Relaxed structures: GaN/In0.125Ga0.875N on Al0.5Ga0.5N(0001)

Each layer is strained to the substrate's lattice, and an alloy is one quasirandom cell.

A superlattice of the two layers (Ga44In4N48), relaxed in r2SCAN:
96
Lattice="6.284 0 0 -3.142 5.4421 0 0 0 31.6154" pbc="T T T"
N 1.58 0.888 0.636
N 4.704 0.888 0.636
N 3.142 3.625 0.598
N 0 3.624 0.823
Ga 0 1.778 1.325
Ga 3.142 1.812 1.299
Ga -1.594 4.533 1.349
Ga 1.594 4.533 1.35
N 3.142 1.813 3.249
N 0 1.795 3.268
N -1.584 4.533 3.283
N 1.584 4.533 3.283
Ga 1.574 0.905 3.93
Ga 4.71 0.905 3.93
Ga 0 3.619 3.909
Ga 3.142 3.618 3.943
N 1.573 0.906 5.868
N 4.711 0.906 5.868
N 0 3.624 5.855
N 3.142 3.622 5.877
Ga 0 1.813 6.522
Ga 3.142 1.81 6.534
Ga -1.567 4.532 6.523
Ga 1.567 4.532 6.523
N 0 1.814 8.463
N 3.142 1.812 8.471
N -1.569 4.535 8.463
N 1.569 4.535 8.463
Ga 1.569 0.906 9.125
Ga 4.715 0.906 9.125
Ga 0 3.627 9.125
Ga 3.142 3.63 9.117
N 1.568 0.909 11.066
N 4.716 0.909 11.066
N 0 3.628 11.067
N 3.142 3.632 11.054
Ga 0 1.817 11.737
Ga 3.142 1.82 11.713
Ga -1.574 4.535 11.72
Ga 1.574 4.535 11.72
N 3.142 1.828 13.646
N 0 1.82 13.687
N -1.578 4.535 13.659
N 1.578 4.535 13.659
Ga 1.588 0.907 14.312
Ga 4.696 0.907 14.312
Ga 0 3.648 14.325
Ga 3.142 3.628 14.339
N 1.667 0.868 16.233
N 4.617 0.868 16.233
N 3.142 3.624 16.296
N 0 3.738 16.256
Ga -1.577 4.554 16.949
Ga 1.577 4.554 16.949
In 0 1.809 17.015
Ga 3.142 1.81 16.981
N -1.659 4.6 18.89
N 1.659 4.6 18.89
N 3.142 1.814 18.967
N 0 1.726 19.101
Ga 3.142 3.643 19.619
Ga 1.582 0.898 19.686
Ga 4.702 0.898 19.686
In 0 3.679 19.74
N 1.577 0.893 21.646
N 4.706 0.893 21.646
N 3.142 3.63 21.596
N 0 3.627 21.834
Ga 0 1.784 22.347
Ga 3.142 1.82 22.297
Ga -1.598 4.535 22.356
Ga 1.598 4.535 22.356
N 3.142 1.827 24.241
N 0 1.804 24.3
N -1.591 4.534 24.288
N 1.591 4.534 24.288
Ga 1.59 0.906 24.929
Ga 4.694 0.906 24.929
Ga 0 3.641 24.92
Ga 3.142 3.619 24.967
N 1.67 0.867 26.848
N 4.614 0.867 26.848
N 3.142 3.618 26.917
N 0 3.734 26.858
In 0 1.808 27.624
Ga 3.142 1.807 27.601
Ga -1.574 4.549 27.559
Ga 1.574 4.549 27.559
N -1.659 4.595 29.5
N 1.659 4.595 29.5
N 3.142 1.811 29.582
N 0 1.722 29.71
Ga 3.142 3.639 30.234
Ga 1.583 0.893 30.295
Ga 4.701 0.893 30.295
In 0 3.676 30.346

A superlattice of the two layers (Ga45In3N48), relaxed in r2SCAN:
96
Lattice="6.284 0 0 -3.142 5.4421 0 0 0 31.6154" pbc="T T T"
N 0 1.795 0.648
N 3.142 1.812 0.626
N -1.584 4.533 0.661
N 1.584 4.533 0.661
Ga 1.574 0.905 1.313
Ga 4.71 0.905 1.313
Ga 0 3.62 1.292
Ga 3.142 3.617 1.324
N 0 3.624 3.244
N 1.574 0.905 3.256
N 4.711 0.905 3.256
N 3.142 3.621 3.263
Ga 0 1.812 3.914
Ga 3.142 1.81 3.925
Ga -1.568 4.531 3.915
Ga 1.568 4.531 3.915
N 0 1.812 5.859
N 3.142 1.811 5.867
N -1.57 4.533 5.86
N 1.57 4.533 5.86
Ga 1.57 0.904 6.524
Ga 4.714 0.904 6.524
Ga 0 3.626 6.524
Ga 3.142 3.628 6.523
N 1.569 0.905 8.469
N 4.715 0.905 8.469
N 0 3.627 8.469
N 3.142 3.629 8.468
Ga 0 1.814 9.135
Ga 3.142 1.813 9.125
Ga -1.57 4.534 9.134
Ga 1.57 4.534 9.134
N 0 1.816 11.081
N 3.142 1.815 11.067
N -1.57 4.534 11.08
N 1.57 4.534 11.08
Ga 1.575 0.909 11.736
Ga 4.709 0.909 11.736
Ga 3.142 3.624 11.738
Ga 0 3.629 11.752
N 1.579 0.913 13.678
N 4.705 0.913 13.678
N 0 3.629 13.706
N 3.142 3.62 13.679
Ga 0 1.801 14.338
Ga -1.584 4.545 14.343
Ga 1.584 4.545 14.343
Ga 3.142 1.815 14.369
N 0 1.712 16.267
N 3.142 1.814 16.335
N -1.659 4.588 16.269
N 1.659 4.588 16.269
Ga 1.562 0.905 16.995
Ga 4.722 0.905 16.995
Ga 3.142 3.638 16.992
In 0 3.628 17.054
N 1.565 0.907 18.965
N 4.719 0.907 18.965
N 3.142 3.634 18.953
N 0 3.628 19.154
Ga 3.142 1.819 19.624
Ga 0 1.794 19.698
Ga -1.594 4.546 19.682
Ga 1.594 4.546 19.682
N 0 1.809 21.65
N 3.142 1.827 21.576
N -1.588 4.54 21.621
N 1.588 4.54 21.621
Ga 1.592 0.909 22.274
Ga 4.692 0.909 22.274
Ga 0 3.647 22.265
Ga 3.142 3.623 22.3
N 1.669 0.868 24.197
N 4.615 0.868 24.197
N 0 3.735 24.207
N 3.142 3.62 24.259
Ga -1.575 4.55 24.91
Ga 1.575 4.55 24.91
In 0 1.809 24.979
Ga 3.142 1.809 24.952
N 3.142 1.812 26.94
N -1.659 4.595 26.858
N 1.659 4.595 26.858
N 0 1.723 27.069
Ga 3.142 3.64 27.596
Ga 1.582 0.894 27.657
Ga 4.702 0.894 27.657
In 0 3.676 27.711
N 1.58 0.889 29.62
N 4.704 0.889 29.62
N 3.142 3.626 29.583
N 0 3.624 29.808
Ga 0 1.779 30.317
Ga 3.142 1.812 30.284
Ga -1.594 4.534 30.338
Ga 1.594 4.534 30.338
